Relaxed crystal structures

K2NaMnF6 (I4/mmm), relaxed in r2SCAN:
{"group": "I4/mmm", "cell": {"a": 5.753, "c": 8.578}, "sites": [["K", "4d", 0, 0.5, 0.25], ["Na", "2a", 0, 0, 0], ["Mn", "2b", 0, 0, 0.5], ["F", "4e", 0, 0, 0.2573], ["F", "8h", 0.2715, 0.2715, 0]]}

Cs2KMnF6 (I4/mmm), relaxed in r2SCAN:
{"group": "I4/mmm", "cell": {"a": 6.286, "c": 9.335}, "sites": [["Cs", "4d", 0, 0.5, 0.25], ["K", "2a", 0, 0, 0], ["Mn", "2b", 0, 0, 0.5], ["F", "4e", 0, 0, 0.2742], ["F", "8h", 0.2897, 0.2897, 0]]}

Cs2AgMnF6 (I4/mmm), relaxed in r2SCAN:
{"group": "I4/mmm", "cell": {"a": 6.309, "c": 8.765}, "sites": [["Cs", "4d", 0, 0.5, 0.25], ["Ag", "2a", 0, 0, 0], ["Mn", "2b", 0, 0, 0.5], ["F", "4e", 0, 0, 0.2563], ["F", "8h", 0.2905, 0.2905, 0]]}

Rb2MnPdF6 (Fm-3m), relaxed in r2SCAN:
{"group": "Fm-3m", "cell": {"a": 8.504}, "sites": [["Rb", "8c", 0.25, 0.25, 0.25], ["Mn", "4a", 0, 0, 0], ["Pd", "4b", 0.5, 0.5, 0.5], ["F", "24e", 0.2391, 0, 0]]}

Rb2MnPtF6 (I4/mmm), relaxed in r2SCAN:
{"group": "I4/mmm", "cell": {"a": 5.807, "c": 10.128}, "sites": [["Rb", "4d", 0, 0.5, 0.25], ["Pt", "2a", 0, 0, 0], ["Mn", "2b", 0, 0, 0.5], ["F", "4e", 0, 0, 0.3062], ["F", "8h", 0.2434, 0.2434, 0]]}

Cs2TlMnF6 (I4/mmm), relaxed in r2SCAN:
{"group": "I4/mmm", "cell": {"a": 6.421, "c": 9.46}, "sites": [["Cs", "4d", 0, 0.5, 0.25], ["Tl", "2a", 0, 0, 0], ["Mn", "2b", 0, 0, 0.5], ["F", "4e", 0, 0, 0.2782], ["F", "8h", 0.2939, 0.2939, 0]]}

MnAuF6 (I4/mmm), relaxed in r2SCAN:
{"group": "I4/mmm", "cell": {"a": 5.549, "c": 8.631}, "sites": [["Au", "2a", 0, 0, 0], ["Mn", "2b", 0, 0, 0.5], ["F", "4e", 0, 0, 0.2939], ["F", "8h", 0.2643, 0.2643, 0]]}

Rb2MnPtF6 (I4/mmm), relaxed in r2SCAN+U:
{"group": "I4/mmm", "cell": {"a": 5.819, "c": 10.169}, "sites": [["Rb", "4d", 0, 0.5, 0.25], ["Pt", "2a", 0, 0, 0], ["Mn", "2b", 0, 0, 0.5], ["F", "4e", 0, 0, 0.3045], ["F", "8h", 0.2415, 0.2415, 0]]}

MnPtF6 (C2/m), relaxed in r2SCAN:
{"group": "C2/m", "cell": {"a": 28.804, "b": 5.591, "c": 5.096, "beta": 97.03}, "sites": [["Mn", "4i", 0.1901, 0, 0.177], ["Pt", "4i", 0.32, 0, 0.3063], ["F", "4i", 0.2569, 0, 0.0891], ["F", "4i", 0.3792, 0, 0.512], ["F", "8j", 0.1602, 0.2496, 0.9245], ["F", "8j", 0.2001, 0.2492, 0.4637]]}
